Relaxed structures from a DFT study of the Al vacancy at the threading edge (a-type) dislocation in AlN (P63mc)

They can include metastable forms and reference structures, such as a clean host or a free molecule. Learned potentials proposed many of the starting structures, and made any amorphous part.

The defect in the perfect supercell (Al335N336, net moment 3 μB), relaxed in r2SCAN:
671
Lattice="17.088 -18.8346 0 20.1949 18.8346 0 0 0 9.9566" pbc="T T T"
Al 15.5 -14.343 0.001
Al 18.676 -14.343 0.001
Al 1.542 -0.93 0.001
Al 35.741 -0.93 0.001
Al 3.13 1.82 0.001
Al 34.153 1.82 0.001
N 15.523 -14.341 1.888
N 18.653 -14.341 1.888
N 21.754 -14.347 1.883
N 10.87 -11.657 1.883
N 13.976 -11.655 1.883
N 17.088 -11.658 1.882
N 20.2 -11.655 1.883
N 23.305 -11.657 1.883
N 9.319 -8.968 1.883
N 12.425 -8.966 1.883
N 15.534 -8.968 1.883
N 18.642 -8.968 1.883
N 21.75 -8.966 1.883
N 24.857 -8.967 1.883
N 7.766 -6.278 1.883
N 10.873 -6.277 1.883
N 13.981 -6.278 1.883
N 17.088 -6.278 1.883
N 20.195 -6.278 1.883
N 23.303 -6.277 1.883
N 26.409 -6.277 1.884
N 29.516 -6.278 1.884
N 6.213 -3.588 1.883
N 9.32 -3.587 1.883
N 12.427 -3.587 1.883
N 15.534 -3.588 1.883
N 18.641 -3.588 1.883
N 21.748 -3.587 1.884
N 24.855 -3.587 1.884
N 27.962 -3.587 1.884
N 31.069 -3.588 1.884
N 1.555 -0.911 1.888
N 4.661 -0.897 1.882
N 7.768 -0.896 1.883
N 10.875 -0.897 1.883
N 13.981 -0.897 1.883
N 17.088 -0.897 1.883
N 20.195 -0.897 1.884
N 23.301 -0.897 1.884
N 26.408 -0.897 1.884
N 29.515 -0.897 1.884
N 32.621 -0.897 1.882
N 35.727 -0.911 1.888
N 3.12 1.8 1.888
N 6.22 1.796 1.883
N 9.324 1.794 1.883
N 12.429 1.794 1.883
N 15.535 1.793 1.883
N 18.641 1.793 1.884
N 21.747 1.793 1.884
N 24.854 1.793 1.884
N 27.959 1.794 1.883
N 31.062 1.795 1.883
N 34.163 1.8 1.888
N 7.771 4.486 1.883
N 10.876 4.485 1.883
N 13.982 4.484 1.883
N 17.088 4.483 1.883
N 20.194 4.483 1.884
N 23.3 4.484 1.884
N 26.406 4.484 1.883
N 29.512 4.486 1.883
N 32.617 4.488 1.883
N 9.323 7.176 1.883
N 12.429 7.175 1.883
N 15.535 7.174 1.883
N 18.641 7.173 1.883
N 21.748 7.173 1.883
N 24.854 7.174 1.883
N 27.96 7.176 1.883
N 10.875 9.866 1.883
N 13.981 9.865 1.883
N 17.088 9.863 1.883
N 20.194 9.863 1.883
N 23.301 9.864 1.883
N 26.408 9.865 1.883
N 15.534 12.553 1.883
N 18.641 12.552 1.883
N 21.748 12.552 1.883
N 24.855 12.554 1.883
N 17.086 15.241 1.883
N 20.195 15.241 1.883
N 23.303 15.241 1.883
N 17.088 -17.041 2.056
Al 13.975 -15.243 2.478
Al 17.088 -15.226 2.453
Al 20.201 -15.243 2.478
Al 12.424 -12.553 2.473
Al 21.752 -12.553 2.473
Al 15.531 -12.547 2.473
Al 18.645 -12.547 2.473
Al 10.872 -9.864 2.473
Al 13.979 -9.862 2.473
Al 17.088 -9.864 2.472
Al 20.197 -9.862 2.473
Al 23.304 -9.863 2.473
Al 26.41 -9.865 2.473
Al 9.32 -7.174 2.473
Al 12.426 -7.173 2.473
Al 15.534 -7.174 2.473
Al 18.642 -7.174 2.473
Al 21.749 -7.173 2.473
Al 24.856 -7.174 2.473
Al 27.962 -7.175 2.473
Al 4.662 -4.488 2.473
Al 7.767 -4.484 2.473
Al 10.874 -4.484 2.473
Al 13.981 -4.484 2.473
Al 17.088 -4.484 2.473
Al 20.195 -4.484 2.473
Al 23.302 -4.484 2.473
Al 26.409 -4.484 2.473
Al 29.515 -4.485 2.473
Al 3.112 -1.801 2.473
Al 6.214 -1.794 2.472
Al 9.321 -1.794 2.473
Al 12.428 -1.794 2.473
Al 15.534 -1.794 2.473
Al 18.641 -1.794 2.473
Al 21.748 -1.794 2.473
Al 24.855 -1.794 2.473
Al 27.961 -1.794 2.473
Al 31.068 -1.794 2.472
Al 34.17 -1.801 2.473
Al 1.571 0.887 2.453
Al 4.669 0.896 2.473
Al 7.771 0.897 2.473
Al 10.876 0.897 2.473
Al 13.982 0.896 2.473
Al 17.088 0.896 2.473
Al 20.194 0.896 2.473
Al 23.301 0.896 2.473
Al 26.407 0.897 2.473
Al 29.511 0.897 2.473
Al 32.613 0.896 2.473
Al 35.711 0.887 2.453
Al 6.218 3.589 2.473
Al 9.323 3.588 2.473
Al 12.429 3.587 2.473
Al 15.535 3.587 2.473
Al 18.641 3.586 2.473
Al 21.747 3.587 2.473
Al 24.854 3.587 2.473
Al 27.959 3.588 2.473
Al 31.064 3.589 2.473
Al 7.77 6.28 2.473
Al 10.876 6.278 2.473
Al 13.981 6.277 2.473
Al 17.088 6.277 2.473
Al 20.194 6.277 2.473
Al 23.301 6.277 2.473
Al 26.407 6.278 2.473
Al 29.513 6.279 2.473
Al 12.428 8.968 2.473
Al 15.534 8.967 2.473
Al 18.641 8.967 2.473
Al 21.748 8.967 2.473
Al 24.855 8.968 2.473
Al 27.961 8.969 2.473
Al 13.98 11.658 2.473
Al 17.087 11.657 2.473
Al 20.194 11.656 2.473
Al 23.302 11.657 2.473
Al 26.409 11.658 2.473
Al 15.532 14.347 2.473
Al 18.64 14.345 2.473
Al 21.749 14.346 2.473
Al 20.195 17.034 2.478
N 13.975 -15.244 4.371
N 17.088 -15.234 4.368
N 20.201 -15.243 4.371
N 12.425 -12.554 4.373
N 21.751 -12.554 4.373
N 15.532 -12.55 4.37
N 18.643 -12.55 4.37
N 10.873 -9.864 4.373
N 13.979 -9.863 4.373
N 17.088 -9.864 4.372
N 20.196 -9.863 4.373
N 23.303 -9.864 4.373
N 26.41 -9.865 4.373
N 9.32 -7.174 4.373
N 12.427 -7.174 4.373
N 15.534 -7.174 4.372
N 18.642 -7.174 4.373
N 21.749 -7.174 4.373
N 24.856 -7.174 4.373
N 27.962 -7.175 4.373
N 4.661 -4.487 4.373
N 7.767 -4.484 4.372
N 10.874 -4.484 4.373
N 13.981 -4.484 4.373
N 17.088 -4.484 4.373
N 20.195 -4.484 4.373
N 23.302 -4.484 4.373
N 26.409 -4.484 4.373
N 29.515 -4.485 4.373
N 3.111 -1.798 4.37
N 6.214 -1.794 4.372
N 9.321 -1.794 4.372
N 12.428 -1.794 4.373
N 15.534 -1.794 4.373
N 18.641 -1.794 4.373
N 21.748 -1.794 4.373
N 24.855 -1.794 4.373
N 27.961 -1.794 4.373
N 31.068 -1.794 4.373
N 34.171 -1.799 4.37
N 1.565 0.89 4.368
N 4.667 0.896 4.37
N 7.77 0.897 4.373
N 10.876 0.897 4.373
N 13.982 0.896 4.373
N 17.088 0.896 4.373
N 20.194 0.896 4.373
N 23.301 0.896 4.373
N 26.407 0.897 4.373
N 29.512 0.897 4.373
N 32.616 0.895 4.371
N 35.718 0.891 4.368
N 6.217 3.589 4.373
N 9.323 3.588 4.372
N 12.429 3.587 4.373
N 15.535 3.587 4.373
N 18.641 3.586 4.373
N 21.748 3.587 4.373
N 24.854 3.587 4.373
N 27.96 3.588 4.373
N 31.066 3.588 4.373
N 7.769 6.279 4.373
N 10.875 6.278 4.373
N 13.981 6.277 4.373
N 17.088 6.277 4.373
N 20.194 6.277 4.373
N 23.301 6.277 4.373
N 26.407 6.278 4.373
N 29.514 6.279 4.373
N 12.428 8.968 4.373
N 15.534 8.967 4.373
N 18.641 8.967 4.373
N 21.748 8.967 4.373
N 24.855 8.968 4.373
N 27.961 8.969 4.373
N 13.98 11.658 4.373
N 17.087 11.657 4.373
N 20.195 11.657 4.373
N 23.302 11.657 4.373
N 26.409 11.659 4.373
N 15.533 14.348 4.373
N 18.64 14.347 4.373
N 21.749 14.347 4.373
N 20.195 17.034 4.371
Al 17.088 -17.041 4.922
Al 15.53 -14.345 4.954
Al 18.646 -14.345 4.953
Al 21.753 -14.347 4.963
Al 10.872 -11.658 4.962
Al 13.979 -11.657 4.962
Al 17.088 -11.658 4.962
Al 20.197 -11.657 4.962
Al 23.304 -11.657 4.962
Al 9.319 -8.968 4.962
Al 12.426 -8.967 4.962
Al 15.534 -8.968 4.962
Al 18.641 -8.968 4.962
Al 21.75 -8.967 4.962
Al 24.856 -8.968 4.962
Al 7.767 -6.278 4.962
Al 10.873 -6.277 4.962
Al 13.981 -6.278 4.962
Al 17.088 -6.278 4.962
Al 20.195 -6.278 4.962
Al 23.302 -6.277 4.962
Al 26.409 -6.278 4.962
Al 29.516 -6.278 4.962
Al 6.214 -3.588 4.962
Al 9.32 -3.587 4.962
Al 12.427 -3.587 4.962
Al 15.534 -3.588 4.962
Al 18.641 -3.588 4.962
Al 21.748 -3.587 4.962
Al 24.855 -3.587 4.962
Al 27.962 -3.587 4.962
Al 31.068 -3.588 4.962
Al 1.555 -0.903 4.954
Al 4.661 -0.897 4.962
Al 7.768 -0.897 4.962
Al 10.874 -0.897 4.962
Al 13.981 -0.897 4.962
Al 17.088 -0.897 4.962
Al 20.195 -0.897 4.962
Al 23.301 -0.897 4.962
Al 26.408 -0.897 4.962
Al 29.515 -0.897 4.962
Al 32.621 -0.897 4.963
Al 35.728 -0.903 4.953
Al 3.113 1.796 4.953
Al 6.217 1.794 4.962
Al 9.323 1.794 4.962
Al 12.429 1.794 4.962
Al 15.535 1.793 4.962
Al 18.641 1.793 4.962
Al 21.748 1.793 4.962
Al 24.854 1.793 4.962
Al 27.96 1.794 4.962
Al 31.065 1.794 4.962
Al 34.17 1.795 4.953
Al 7.77 4.486 4.962
Al 10.876 4.485 4.962
Al 13.982 4.484 4.962
Al 17.088 4.483 4.962
Al 20.194 4.483 4.962
Al 23.301 4.484 4.962
Al 26.407 4.484 4.962
Al 29.513 4.485 4.962
Al 32.618 4.487 4.963
Al 9.322 7.176 4.962
Al 12.428 7.175 4.962
Al 15.535 7.174 4.962
Al 18.641 7.174 4.962
Al 21.748 7.174 4.962
Al 24.854 7.174 4.962
Al 27.96 7.176 4.962
Al 10.875 9.866 4.962
Al 13.981 9.865 4.962
Al 17.087 9.864 4.962
Al 20.194 9.864 4.962
Al 23.301 9.864 4.962
Al 26.408 9.865 4.962
Al 15.534 12.554 4.962
Al 18.641 12.553 4.962
Al 21.748 12.553 4.962
Al 24.855 12.555 4.962
Al 17.087 15.244 4.962
Al 20.195 15.242 4.963
Al 23.303 15.244 4.962
N 17.088 -17.041 6.84
N 15.528 -14.35 6.849
N 18.647 -14.349 6.849
N 1.55 -0.902 6.849
N 35.732 -0.902 6.849
N 3.11 1.799 6.849
N 34.172 1.799 6.849
N 21.753 -14.347 6.862
N 10.871 -11.657 6.861
N 13.979 -11.658 6.862
N 17.088 -11.662 6.863
N 20.196 -11.658 6.861
N 23.305 -11.657 6.861
N 9.319 -8.968 6.862
N 12.426 -8.968 6.862
N 15.534 -8.969 6.862
N 18.641 -8.969 6.862
N 21.749 -8.968 6.862
N 24.857 -8.967 6.862
N 7.766 -6.278 6.862
N 10.873 -6.277 6.862
N 13.981 -6.278 6.862
N 17.088 -6.278 6.862
N 20.195 -6.278 6.862
N 23.302 -6.277 6.862
N 26.409 -6.277 6.862
N 29.516 -6.278 6.862
N 6.213 -3.587 6.862
N 9.32 -3.587 6.862
N 12.427 -3.587 6.862
N 15.534 -3.588 6.862
N 18.641 -3.588 6.862
N 21.748 -3.588 6.862
N 24.855 -3.587 6.862
N 27.962 -3.587 6.862
N 31.069 -3.587 6.862
N 4.658 -0.895 6.863
N 7.767 -0.897 6.862
N 10.874 -0.897 6.862
N 13.981 -0.897 6.862
N 17.088 -0.897 6.862
N 20.195 -0.897 6.862
N 23.301 -0.897 6.862
N 26.408 -0.897 6.862
N 29.516 -0.897 6.862
N 32.624 -0.896 6.863
N 6.215 1.795 6.861
N 9.322 1.794 6.862
N 12.428 1.794 6.862
N 15.535 1.793 6.862
N 18.641 1.793 6.862
N 21.748 1.793 6.862
N 24.854 1.793 6.862
N 27.96 1.794 6.862
N 31.067 1.795 6.862
N 7.77 4.486 6.861
N 10.876 4.485 6.862
N 13.982 4.484 6.862
N 17.088 4.483 6.862
N 20.194 4.483 6.862
N 23.301 4.484 6.862
N 26.407 4.484 6.862
N 29.512 4.485 6.861
N 32.618 4.487 6.862
N 9.323 7.176 6.862
N 12.429 7.175 6.862
N 15.535 7.174 6.862
N 18.641 7.173 6.862
N 21.748 7.174 6.862
N 24.854 7.174 6.862
N 27.96 7.176 6.862
N 10.875 9.866 6.862
N 13.981 9.865 6.862
N 17.088 9.864 6.862
N 20.194 9.863 6.862
N 23.301 9.864 6.862
N 26.408 9.866 6.862
N 15.534 12.555 6.862
N 18.641 12.553 6.861
N 21.748 12.553 6.861
N 24.855 12.555 6.862
N 17.088 15.245 6.862
N 20.194 15.242 6.862
N 23.301 15.245 6.862
Al 17.088 -15.257 7.421
Al 13.979 -15.246 7.445
Al 20.197 -15.246 7.445
Al 12.425 -12.554 7.45
Al 15.533 -12.56 7.45
Al 18.643 -12.56 7.45
Al 21.751 -12.554 7.45
Al 3.103 -1.793 7.45
Al 34.18 -1.793 7.45
Al 1.544 0.902 7.421
Al 4.658 0.9 7.45
Al 32.625 0.9 7.45
Al 35.738 0.902 7.42
Al 6.217 3.589 7.45
Al 18.64 14.347 7.45
Al 21.749 14.347 7.45
Al 20.195 17.039 7.445
Al 10.872 -9.864 7.451
Al 13.98 -9.865 7.45
Al 17.088 -9.867 7.451
Al 20.196 -9.865 7.45
Al 23.303 -9.864 7.451
Al 26.41 -9.865 7.451
Al 9.32 -7.174 7.451
Al 12.427 -7.174 7.451
Al 15.534 -7.175 7.451
Al 18.641 -7.175 7.451
Al 21.749 -7.174 7.451
Al 24.856 -7.174 7.451
Al 27.963 -7.175 7.451
Al 4.66 -4.485 7.45
Al 7.766 -4.484 7.451
Al 10.874 -4.484 7.451
Al 13.981 -4.484 7.451
Al 17.088 -4.485 7.451
Al 20.195 -4.484 7.451
Al 23.302 -4.484 7.451
Al 26.409 -4.484 7.451
Al 29.516 -4.484 7.451
Al 6.212 -1.793 7.451
Al 9.32 -1.793 7.451
Al 12.427 -1.794 7.451
Al 15.534 -1.794 7.451
Al 18.641 -1.794 7.451
Al 21.748 -1.794 7.451
Al 24.855 -1.794 7.451
Al 27.962 -1.794 7.451
Al 31.07 -1.793 7.452
Al 7.768 0.897 7.45
Al 10.875 0.897 7.451
Al 13.981 0.896 7.451
Al 17.088 0.896 7.451
Al 20.194 0.896 7.451
Al 23.301 0.896 7.451
Al 26.407 0.897 7.451
Al 29.514 0.897 7.45
Al 9.323 3.588 7.451
Al 12.429 3.587 7.451
Al 15.535 3.587 7.451
Al 18.641 3.586 7.451
Al 21.747 3.587 7.451
Al 24.854 3.587 7.451
Al 27.96 3.588 7.451
Al 31.066 3.589 7.45
Al 7.769 6.279 7.451
Al 10.875 6.278 7.451
Al 13.981 6.277 7.451
Al 17.088 6.277 7.451
Al 20.194 6.277 7.451
Al 23.301 6.277 7.451
Al 26.407 6.278 7.451
Al 29.513 6.279 7.451
Al 12.428 8.969 7.451
Al 15.534 8.967 7.451
Al 18.641 8.967 7.451
Al 21.748 8.967 7.451
Al 24.855 8.968 7.451
Al 27.961 8.969 7.451
Al 13.981 11.659 7.451
Al 17.087 11.657 7.451
Al 20.194 11.657 7.451
Al 23.302 11.657 7.451
Al 26.408 11.659 7.451
Al 15.534 14.349 7.45
N 13.966 -15.238 9.348
N 20.209 -15.238 9.348
N 17.088 -15.05 9.289
N 1.724 0.798 9.289
N 35.558 0.798 9.288
N 20.195 17.024 9.348
N 12.422 -12.551 9.35
N 21.754 -12.551 9.35
N 15.525 -12.548 9.351
N 18.651 -12.548 9.351
N 10.872 -9.863 9.351
N 13.978 -9.861 9.35
N 17.088 -9.866 9.351
N 20.197 -9.861 9.35
N 23.304 -9.863 9.351
N 26.41 -9.865 9.351
N 9.32 -7.174 9.351
N 12.426 -7.173 9.351
N 15.534 -7.175 9.351
N 18.641 -7.175 9.351
N 21.749 -7.173 9.351
N 24.856 -7.174 9.351
N 27.962 -7.175 9.351
N 4.663 -4.489 9.35
N 7.767 -4.484 9.351
N 10.874 -4.484 9.351
N 13.981 -4.484 9.351
N 17.088 -4.484 9.351
N 20.195 -4.484 9.351
N 23.302 -4.484 9.351
N 26.409 -4.484 9.351
N 29.515 -4.484 9.351
N 3.109 -1.806 9.351
N 6.213 -1.793 9.351
N 9.321 -1.794 9.351
N 12.428 -1.794 9.351
N 15.534 -1.794 9.351
N 18.641 -1.794 9.351
N 21.748 -1.794 9.351
N 24.855 -1.794 9.351
N 27.962 -1.794 9.351
N 31.069 -1.793 9.351
N 34.174 -1.806 9.351
N 4.672 0.902 9.351
N 7.772 0.897 9.35
N 10.876 0.897 9.351
N 13.982 0.896 9.351
N 17.088 0.896 9.351
N 20.194 0.896 9.351
N 23.301 0.896 9.351
N 26.406 0.896 9.351
N 29.51 0.897 9.35
N 32.611 0.901 9.351
N 6.221 3.59 9.35
N 9.324 3.588 9.351
N 12.429 3.587 9.351
N 15.535 3.587 9.351
N 18.641 3.586 9.351
N 21.747 3.586 9.351
N 24.853 3.587 9.351
N 27.958 3.588 9.351
N 31.061 3.59 9.35
N 7.771 6.28 9.351
N 10.876 6.278 9.351
N 13.981 6.277 9.351
N 17.088 6.277 9.351
N 20.194 6.277 9.351
N 23.301 6.277 9.351
N 26.407 6.278 9.351
N 29.512 6.28 9.351
N 12.428 8.968 9.351
N 15.534 8.967 9.351
N 18.641 8.966 9.351
N 21.748 8.967 9.351
N 24.855 8.967 9.351
N 27.961 8.969 9.351
N 13.98 11.658 9.351
N 17.086 11.656 9.351
N 20.194 11.655 9.351
N 23.302 11.656 9.351
N 26.409 11.658 9.351
N 15.532 14.346 9.35
N 18.64 14.342 9.35
N 21.749 14.342 9.35
Al 21.761 -14.343 9.939
Al 10.869 -11.656 9.94
Al 13.973 -11.652 9.94
Al 17.088 -11.663 9.938
Al 20.203 -11.652 9.94
Al 23.307 -11.656 9.94
Al 9.319 -8.967 9.94
Al 12.425 -8.966 9.94
Al 15.534 -8.968 9.94
Al 18.641 -8.968 9.94
Al 21.751 -8.966 9.94
Al 24.857 -8.967 9.94
Al 7.766 -6.278 9.94
Al 10.873 -6.277 9.94
Al 13.981 -6.278 9.94
Al 17.088 -6.278 9.94
Al 20.195 -6.278 9.94
Al 23.303 -6.277 9.94
Al 26.409 -6.277 9.94
Al 29.516 -6.278 9.94
Al 6.213 -3.587 9.94
Al 9.32 -3.587 9.94
Al 12.427 -3.587 9.94
Al 15.534 -3.588 9.94
Al 18.641 -3.588 9.94
Al 21.748 -3.587 9.94
Al 24.855 -3.587 9.94
Al 27.962 -3.587 9.94
Al 31.069 -3.588 9.94
Al 4.657 -0.895 9.938
Al 7.767 -0.897 9.94
Al 10.874 -0.897 9.94
Al 13.981 -0.897 9.94
Al 17.088 -0.897 9.94
Al 20.195 -0.897 9.94
Al 23.301 -0.897 9.94
Al 26.408 -0.897 9.94
Al 29.515 -0.897 9.94
Al 32.625 -0.895 9.938
Al 6.224 1.797 9.94
Al 9.325 1.794 9.94
Al 12.429 1.793 9.94
Al 15.535 1.793 9.94
Al 18.641 1.793 9.94
Al 21.747 1.793 9.94
Al 24.853 1.793 9.94
Al 27.958 1.794 9.94
Al 31.059 1.797 9.94
Al 7.773 4.487 9.94
Al 10.877 4.485 9.94
Al 13.982 4.484 9.94
Al 17.088 4.483 9.94
Al 20.194 4.483 9.94
Al 23.3 4.484 9.94
Al 26.406 4.484 9.94
Al 29.51 4.487 9.94
Al 32.609 4.492 9.939
Al 9.323 7.177 9.94
Al 12.429 7.175 9.94
Al 15.535 7.174 9.94
Al 18.641 7.173 9.94
Al 21.748 7.173 9.94
Al 24.854 7.174 9.94
Al 27.959 7.176 9.94
Al 10.875 9.866 9.94
Al 13.981 9.864 9.94
Al 17.087 9.863 9.94
Al 20.194 9.862 9.94
Al 23.301 9.863 9.94
Al 26.408 9.865 9.94
Al 15.533 12.553 9.94
Al 18.64 12.55 9.94
Al 21.749 12.55 9.94
Al 24.856 12.553 9.94
Al 17.085 15.237 9.94
Al 20.195 15.232 9.939
Al 23.304 15.237 9.94
